Relaxed structures from a DFT study of an N vacancy near the interface of Si3N4 on Si(111)

They can include metastable forms and reference structures, such as a clean host or a free molecule. Learned potentials proposed many of the starting structures, and made any amorphous part.

A periodic cell (H50N165Si344, net moment 1 μB), relaxed in HSE06:
559
Lattice="11.5491 13.3358 0 -11.5491 13.3358 0 -0.9832 0.6514 26.3475" pbc="T T T"
Si -4.116 6.495 0.449
Si 1.605 3.383 0.509
Si -0.412 6.671 0.461
Si 1.612 16.723 0.484
Si -4.093 19.84 0.526
Si -0.388 20.02 0.493
Si 3.606 6.915 0.562
Si 3.623 20.262 0.563
Si 1.762 23.531 0.624
Si -5.861 10.212 0.7
Si 1.778 10.168 0.653
Si 5.686 10.166 0.658
Si -0.327 13.65 0.72
Si 11.218 13.642 0.732
Si -6.265 16.949 0.712
Si 5.282 16.924 0.699
Si -8.055 13.529 0.765
Si 3.488 13.511 0.764
Si -2.23 10.235 0.92
Si -2.235 23.564 0.92
Si -2.206 3.373 0.987
Si -2.199 16.726 0.983
Si -4.065 13.53 1.149
Si 7.483 13.502 1.141
Si 1.64 5.681 1.187
Si 1.661 19.021 1.191
Si -0.237 8.989 1.254
Si -0.234 22.34 1.254
Si -4.075 8.849 1.379
Si 7.476 8.849 1.402
Si -7.873 9.114 1.426
Si 3.685 9.091 1.447
Si -9.971 12.401 1.488
Si -6.081 12.408 1.545
Si 1.572 12.388 1.483
Si 5.466 12.372 1.506
Si -6.104 19.105 1.547
Si 5.449 19.089 1.521
Si -2.223 5.652 1.588
Si -8.056 15.724 1.57
Si 3.488 15.711 1.56
Si -4.281 15.824 1.603
Si 7.265 15.798 1.6
Si -2.195 18.994 1.628
Si -0.227 2.405 1.72
Si -0.221 15.748 1.706
Si -2.118 12.424 1.788
Si 9.432 12.412 1.798
Si 1.672 5.689 3.671
Si -0.222 9.01 3.711
Si 1.684 19.028 3.672
Si -0.216 22.357 3.709
Si -4.094 8.983 3.784
Si 3.64 9.05 3.809
Si 7.451 8.983 3.798
Si -7.908 9.065 3.795
Si -2.193 5.709 3.928
Si -9.911 12.402 3.861
Si -6.057 12.416 3.885
Si 1.634 12.393 3.854
Si 5.488 12.395 3.857
Si -7.986 15.728 3.916
Si 3.562 15.723 3.905
Si -4.155 15.764 3.94
Si 7.392 15.752 3.938
Si -6.038 19.086 3.905
Si 5.52 19.083 3.884
Si -0.242 2.382 4.029
Si -0.237 15.721 4.016
Si -2.179 19.047 3.955
Si -2.116 12.395 4.069
Si 9.43 12.39 4.079
Si 1.697 7.904 4.534
Si 1.704 21.249 4.529
Si 3.57 4.621 4.645
Si -2.145 7.948 4.618
Si 7.426 11.249 4.596
Si -7.968 11.28 4.607
Si -4.117 11.252 4.592
Si 3.577 11.269 4.602
Si 3.58 17.954 4.631
Si -2.138 21.292 4.617
Si -0.227 4.629 4.657
Si -6.02 7.96 4.661
Si 5.527 7.959 4.683
Si -0.211 11.208 4.677
Si -9.872 14.598 4.746
Si -6.054 14.631 4.709
Si -2.21 14.645 4.74
Si 1.677 14.591 4.734
Si 5.49 14.612 4.691
Si -4.123 17.966 4.721
Si -0.213 17.964 4.662
Si 7.425 17.959 4.713
Si -0.207 24.55 4.683
Si 9.336 14.639 4.75
Si 1.698 7.909 6.93
Si 3.596 11.276 6.947
Si 1.706 21.256 6.926
Si -0.25 4.61 7.026
Si -2.163 7.941 6.985
Si -6.023 7.96 7.016
Si 5.518 7.96 7.033
Si -7.947 11.287 6.95
Si -4.125 11.285 6.967
Si -0.228 11.271 7.017
Si 7.415 11.282 6.969
Si 5.517 14.621 7.046
Si -7.958 17.937 7.034
Si -0.243 17.945 7.024
Si 3.598 17.938 7.017
Si -2.157 21.286 6.979
Si -0.225 24.613 7.023
Si -4.1 4.616 7.057
Si -9.866 14.614 7.093
Si -6.029 14.632 7.061
Si -2.204 14.624 7.087
Si 1.684 14.608 7.08
Si 9.343 14.62 7.098
Si -4.101 17.956 7.063
Si 1.697 10.144 7.714
Si -2.188 10.178 7.709
Si -2.191 23.52 7.707
Si 1.705 23.493 7.715
Si -4.104 6.843 7.791
Si -0.226 6.827 7.767
Si 3.609 6.812 7.808
Si -6.037 10.192 7.786
Si 5.503 10.19 7.798
Si -11.803 13.518 7.846
Si -7.931 13.481 7.804
Si -0.256 13.515 7.832
Si 3.616 13.471 7.792
Si 1.668 16.845 7.847
Si -4.1 20.187 7.78
Si -0.22 20.168 7.75
Si 3.619 20.15 7.791
Si -2.182 3.499 7.872
Si 1.66 3.514 7.865
Si -4.132 13.498 7.864
Si 7.411 13.49 7.864
Si -2.181 16.836 7.865
Si 5.539 16.846 7.858
Si -6.009 16.852 7.874
Si -2.189 10.184 10.032
Si 1.695 10.179 10.037
Si -2.19 23.525 10.029
Si 1.71 23.538 10.037
Si -4.122 6.829 10.143
Si -0.223 6.816 10.119
Si -6.037 10.194 10.146
Si -7.911 13.479 10.141
Si 3.636 13.465 10.126
Si -4.113 20.18 10.124
Si -0.214 20.161 10.095
Si 1.647 3.521 10.247
Si 3.63 6.789 10.178
Si 5.501 10.192 10.161
Si -11.795 13.558 10.219
Si -0.248 13.555 10.201
Si -2.196 16.814 10.242
Si 5.577 16.847 10.247
Si 1.66 16.854 10.221
Si 3.645 20.126 10.159
Si -2.198 3.475 10.251
Si -4.137 13.497 10.262
Si 7.405 13.484 10.258
Si -5.968 16.853 10.264
Si -0.245 9.079 10.716
Si -0.231 22.427 10.681
Si -7.97 9.033 10.817
Si 3.565 9.028 10.84
Si -4.091 9.069 10.833
Si 3.622 15.695 10.833
Si -4.094 22.41 10.836
Si -2.183 5.736 10.881
Si -9.843 12.416 10.901
Si -2.167 12.374 10.88
Si 1.697 12.397 10.866
Si 9.383 12.374 10.884
Si -7.929 15.71 10.855
Si -2.178 19.079 10.85
Si 1.695 5.755 11.037
Si 1.705 19.093 10.992
Si -0.276 2.442 11.143
Si -6.061 12.368 11.097
Si 5.478 12.364 11.11
Si -0.266 15.78 11.112
Si -5.974 19.08 11.09
Si 5.563 19.062 11.114
Si -4.09 15.693 11.194
Si 7.451 15.681 11.169
Si -0.28 9.084 13.005
Si -0.245 22.44 12.96
Si -8.042 9.064 13.125
Si 3.619 15.691 13.131
Si -2.183 5.792 13.204
Si -4.139 9.083 13.152
Si 3.471 9.051 13.154
Si 9.391 12.347 13.206
Si -2.167 12.358 13.203
Si -9.862 12.497 13.248
Si 1.664 12.46 13.2
Si -7.921 15.717 13.158
Si -2.164 19.155 13.165
Si -4.134 22.431 13.155
Si 1.783 5.799 13.437
Si 1.81 19.146 13.373
Si -6.133 12.31 13.527
Si 5.401 12.319 13.544
Si -0.285 15.91 13.545
Si -5.902 19.124 13.527
Si -0.311 2.565 13.591
Si 7.469 15.63 13.648
Si 5.615 19.072 13.569
Si -4.062 15.645 13.696
Si -2.143 21.403 13.83
Si -2.18 8.036 13.872
Si -0.205 11.263 13.885
Si -0.18 24.603 13.886
Si -6.097 8.103 14.002
Si 5.445 8.136 14.015
Si -4.086 11.251 14.012
Si 7.458 11.258 14.011
Si 1.679 14.708 14.021
Si 1.569 21.415 14.022
Si 1.523 8.066 14.084
Si -9.863 14.767 14.082
Si 3.665 17.812 14.097
Si -7.823 17.869 14.083
Si -0.252 5.021 14.24
Si -8.143 11.136 14.158
Si 3.377 11.134 14.162
Si -0.221 18.376 14.16
Si -2.002 14.408 14.309
Si 9.522 14.379 14.333
Si -6.223 14.521 14.344
Si 5.323 14.543 14.344
Si -3.872 18.023 14.345
Si -3.896 4.632 14.357
H -3.917 11.077 15.488
H 7.635 11.059 15.479
N -1.771 21.585 15.52
N -1.883 8.197 15.592
N -6.135 8.742 15.613
N 5.369 8.754 15.633
N 0.123 11.228 15.625
N 0.157 24.549 15.622
N 1.964 14.78 15.729
N 3.548 17.199 15.695
N -7.766 17.302 15.72
N 1.116 21.78 15.734
N 1.015 8.432 15.8
N -8.517 10.484 15.796
N 2.965 10.482 15.798
N -9.573 14.976 15.792
H 7.139 15.374 15.815
H -4.895 15.876 15.824
N -0.492 19.205 15.761
N -0.551 5.841 15.86
N 9.801 13.536 15.883
N -1.693 13.592 15.871
H -2.104 22.449 15.931
N -3.43 4.727 16.049
H -2.189 9.089 15.965
N -6.791 14.507 16.069
N 4.787 14.546 16.07
N -3.422 18.232 16.055
H -5.37 8.418 16.198
H 6.182 8.546 16.205
Si -0.439 7.6 16.32
Si 1.304 10.116 16.319
Si 3.355 15.561 16.311
Si -8.102 15.659 16.311
Si -0.338 20.966 16.251
Si 1.364 23.451 16.298
H 1.558 14.09 16.362
H -10.015 14.33 16.451
Si -7.222 9.61 16.619
Si 4.25 9.601 16.63
H -0.369 16.394 16.62
Si -1.737 18.349 16.631
H -0.28 3.128 16.73
Si -1.823 4.954 16.693
Si -0.576 12.403 16.674
Si -0.618 25.682 16.675
N 7.186 15.484 16.825
N -4.736 15.888 16.828
N -1.319 16.684 16.817
N -1.246 3.342 16.938
Si 8.722 13.281 17.229
Si -2.763 13.372 17.213
N 7.005 12.918 17.323
N -4.498 13.111 17.28
Si 7.129 17.187 17.266
Si -4.387 17.482 17.321
Si 4.051 17.696 17.29
Si -7.501 17.866 17.326
Si 5.94 14.415 17.389
Si -5.65 14.551 17.408
H -3.15 21.117 17.389
H 2.99 7.746 17.472
H -3.368 7.875 17.54
N 5.662 17.87 17.509
H 3.268 20.995 17.489
H 3.512 12.373 17.608
H -8.037 12.456 17.573
N -1.929 25.14 17.645
H 1.959 5.411 17.674
N -6.32 10.625 17.67
N 5.169 10.561 17.707
N -1.874 11.945 17.701
N -10.947 13.049 17.739
N 0.661 13.058 17.736
N -5.87 18.416 17.69
H 2.044 18.792 17.659
N 3.513 8.561 17.763
N 3.692 21.871 17.779
N 3.267 16.185 17.895
N -8.098 16.319 17.892
N -0.573 21.484 17.948
N -0.725 8.15 18.044
N 0.948 10.42 18.014
Si -4.936 11.569 18.037
N 2.981 18.854 18.038
N 1.044 23.74 18
N 2.884 5.573 18.055
Si 6.609 11.395 18.119
N -1.714 19.107 18.147
N -1.994 5.791 18.192
H 0.37 13.924 18.177
Si -1.907 2.617 18.341
H -11.355 13.825 18.255
Si -1.925 16.105 18.305
Si -2.283 7.422 18.405
N -2.233 14.444 18.43
Si -2.113 20.73 18.353
N -3.709 10.405 18.538
N 3.209 12.131 18.545
N -8.332 12.2 18.509
N 9.354 14.275 18.48
N -3.765 23.527 18.592
N -3.367 3.547 18.655
Si -9.999 11.943 18.698
Si 1.542 11.93 18.729
N -3.393 17.044 18.687
Si -5.099 19.62 18.763
H -1.588 5.333 19
Si 0.056 9.35 19.027
N 5.125 14.713 19.015
H -1.597 18.597 19.009
N -5.521 21.277 18.96
Si 0.138 22.657 18.997
N -6.436 14.795 19.052
Si -2.356 24.4 19.109
H 0.138 3.397 19.234
Si 4.383 8.357 19.222
Si 4.433 11.117 19.217
Si -7.098 11.191 19.175
Si -2.318 11.244 19.166
H 0.093 16.941 19.169
Si -7.108 8.403 19.299
N -5.417 8.123 19.376
N -0.623 16.28 19.44
N -0.607 2.77 19.499
N -5.666 12.114 19.477
Si 3.769 15.859 19.457
Si -7.747 15.955 19.498
N 5.893 11.971 19.581
H 7.297 14.3 19.564
H -4.261 14.45 19.557
Si -4.213 22.208 19.629
Si -4.205 9.269 19.672
Si 3.103 18.911 19.747
Si 3.021 5.589 19.778
N -2.885 21.122 19.798
H -9.763 14.86 19.95
H 1.601 15.2 19.925
N -3.078 7.787 19.996
N -1.225 10.164 20.011
Si 8.65 13.861 19.986
Si -2.904 14.05 19.955
N -1.153 23.455 19.962
N 3.653 7.136 20.13
N 3.723 20.471 20.138
Si -3.761 4.132 20.178
Si 5.591 13.543 20.183
Si -5.992 13.606 20.195
Si -3.766 17.641 20.246
N -4.917 5.401 20.314
N 1.151 8.996 20.33
N 4.141 9.74 20.262
N -7.418 9.843 20.256
N 8.499 12.168 20.27
N -2.968 12.369 20.335
N 4.08 17.48 20.266
N -7.474 17.564 20.294
N -4.959 18.901 20.314
N 1.216 22.338 20.338
N -10.043 11.981 20.436
N 1.48 6.091 20.543
Si -4.723 7.012 20.475
N 1.485 11.936 20.461
N 2.433 15.298 20.5
N -9.084 15.391 20.487
N 1.561 19.435 20.55
H -2.52 20.984 20.73
Si 2.144 7.681 20.814
H -2.475 7.893 20.816
Si 2.221 21.025 20.833
N -2.264 4.451 20.94
N -2.245 17.929 20.948
Si -1.191 16.536 21.025
Si -1.202 3.061 21.061
N -2.416 15.21 21.147
N -4.345 9.946 21.212
N 4.332 12.968 21.245
N 9.135 15.054 21.174
N 6.765 16.535 21.227
Si 5.515 17.724 21.225
N -4.483 22.837 21.204
N -7.176 12.924 21.282
N -4.768 16.71 21.311
Si -6.031 17.902 21.256
Si 1.369 10.45 21.378
Si 1.321 23.832 21.355
Si 7.565 11.223 21.575
Si -8.793 12.515 21.628
Si 2.757 12.483 21.614
N 6.538 13.949 21.605
N -5.036 14.089 21.576
Si -3.794 11.547 21.722
Si -1.375 23.328 21.726
N 0.339 3.879 21.804
Si -1.331 10.086 21.788
N 0.345 17.245 21.788
Si 0.633 5.544 21.914
Si 0.709 18.898 21.925
Si 3.761 9.55 22.018
Si -7.799 9.679 22.024
Si 7.583 15.242 21.977
Si -3.965 15.371 21.984
N -5.037 7.358 22.149
Si 2.072 15.263 22.213
Si -9.483 15.363 22.206
N -8.855 10.942 22.343
N 2.781 10.887 22.308
N 2.634 8.229 22.364
N 2.744 21.609 22.375
Si -2.139 5.002 22.517
N -0.871 6.18 22.52
Si -4.963 8.987 22.537
N 0.157 10.4 22.526
Si -2.119 18.433 22.542
N 0.086 23.758 22.483
N -2.572 24.321 22.478
N -2.414 11.158 22.601
Si 5.46 13.048 22.554
Si -6.06 13.173 22.58
N -0.775 19.51 22.588
Si -5 21.899 22.639
N -9.11 13.734 22.736
N -1.95 8.684 22.754
N 6.374 11.665 22.843
N 2.404 13.637 22.779
N -1.926 21.933 22.753
N 5.191 18.293 22.873
N -6.362 18.462 22.9
N -6.474 9.605 23.041
N -4.992 11.938 22.998
N 5.02 9.264 23.085
H 2.678 18.88 23.089
H 2.549 5.428 23.159
N 0.592 15.25 23.186
N -10.95 15.256 23.206
N -3.502 5.493 23.315
N 1.637 5.85 23.305
N 3.345 15.978 23.252
N -8.219 16.091 23.253
N -3.484 18.99 23.316
N 1.744 19.234 23.286
N -1.613 3.567 23.381
Si -5.1 6.1 23.385
N -1.622 16.959 23.377
Si 0.09 3.52 23.511
Si 0.083 16.855 23.48
Si -5.092 19.616 23.468
Si -1.095 7.451 23.652
N -3.737 15.249 23.673
N 7.796 15.211 23.675
Si -1.027 20.788 23.689
Si -2.702 23.144 23.733
Si 1.93 7.51 23.781
Si -2.649 9.912 23.785
Si 1.994 20.899 23.777
Si 5.887 10.46 23.984
N 4.966 13.82 24.015
N -6.593 13.942 24.017
Si 3.304 14.365 24.026
Si -8.253 14.46 24.015
Si 4.394 17.15 24.002
Si -7.142 17.26 24.003
N -4.273 9.549 24.065
Si -5.595 10.691 24.052
N 0.446 21.56 24.149
N -4.299 22.727 24.079
Si 0.137 23.288 24.148
N 0.39 8.176 24.151
Si 0.176 9.912 24.185
Si -2.44 2.638 24.583
Si 6.344 14.808 24.553
Si -5.196 14.899 24.561
Si -2.423 16.012 24.581
N -5.929 16.375 24.843
N -1.446 23.481 24.848
H 3.853 8.009 24.933
N -1.39 10.149 24.91
H -9.618 11.269 24.911
Si -10.967 15.042 24.91
Si 0.591 15.048 24.893
N 5.581 16.262 24.881
Si -3.207 5.682 24.999
H 2.026 11.141 24.963
Si -3.176 19.061 25.021
H 3.921 21.332 24.977
N -4.821 6.441 25.148
N -1.884 6.853 25.132
H 4.939 12.125 25.112
N 0.612 3.484 25.181
N 2.938 7.632 25.164
H -6.591 12.28 25.221
N 0.624 16.828 25.15
H 6.272 16.926 25.226
H -5.238 17.042 25.184
N -1.832 20.202 25.169
N 2.985 20.997 25.174
N 1.059 24.208 25.234
N 1.126 10.795 25.268
H -1.426 11.08 25.306
N 5.041 11.127 25.3
N -1.197 14.813 25.345
H 3.392 18.887 25.306
H -8.142 18.955 25.345
N -4.785 19.771 25.255
H -1.515 24.403 25.257
N -1.204 1.456 25.354
N -6.465 11.279 25.373
N -9.382 14.34 25.376
N 2.158 14.32 25.38
N 3.887 18.007 25.386
N -7.669 18.061 25.41
N -3.009 4.017 25.586
H 7.675 13.294 25.617
H -3.896 13.357 25.594
N -2.995 17.384 25.58
H -3.402 11.275 25.831
H 8.115 11.252 25.832
N -4.488 14.131 25.864
N 7.072 14.068 25.862
